Relaxed structures: P4/nmm ZrS(001) on Fm-3m Cu(100)

1 cell of ZrS(001) on 2 of Cu(100), with [010] along [001]; the film is strained by −0.6% and −0.6% in the plane and +1.0% along its normal. The learned potential PET-MAD placed the film on the substrate, for up to three pairs of terminations. DFT then relaxed up to 6 Å on each side of the interface, with the rest of the substrate held and the rest of the film rigid, and the same atoms of each slab alone.

The interface (14 Cu, 6 S and 6 Zr atoms), relaxed in r2SCAN+rVV10:
26
Lattice="2.5239 2.5239 0 -2.5239 2.5239 0 0 0 40.32" pbc="T T F"
Cu 0 2.523 6.505
Cu 0 5.047 6.505
Cu -1.263 3.784 8.223
Cu 1.261 3.784 8.223
Cu 0.001 0.001 10.001
Cu 0.001 2.525 10.001
Cu -1.262 1.262 11.755
Cu 1.262 1.262 11.755
Cu -0.003 2.526 13.52
Cu 2.521 2.522 13.52
Cu 1.255 1.262 15.311
Cu 1.257 3.786 15.285
Cu -0.007 0.017 17.055
Cu -0.007 2.508 17.054
S 0.324 3.788 19.173
Zr 0.333 1.264 19.709
Zr 0.29 3.789 21.822
S 0.286 1.265 22.346
S 0.271 3.791 24.629
Zr 0.271 1.268 25.279
Zr 0.27 3.79 27.333
S 0.27 1.265 27.983
S 0.27 3.781 30.314
Zr 0.269 1.257 31.046
Zr 0.263 3.782 32.982
S 0.262 1.256 33.72

The strained slab of P4/nmm ZrS(001) alone (6 S and 6 Zr atoms), relaxed in r2SCAN+rVV10:
12
Lattice="2.5239 2.5239 0 -2.5239 2.5239 0 0 0 28" pbc="T T F"
S 0.254 3.788 6.628
Zr 0.254 1.264 7.416
Zr 0.255 3.787 9.379
S 0.255 1.263 10.075
S 0.256 3.794 12.326
Zr 0.257 1.271 12.976
Zr 0.256 3.794 15.029
S 0.256 1.268 15.68
S 0.256 3.784 18.011
Zr 0.255 1.261 18.742
Zr 0.249 3.785 20.678
S 0.248 1.26 21.416
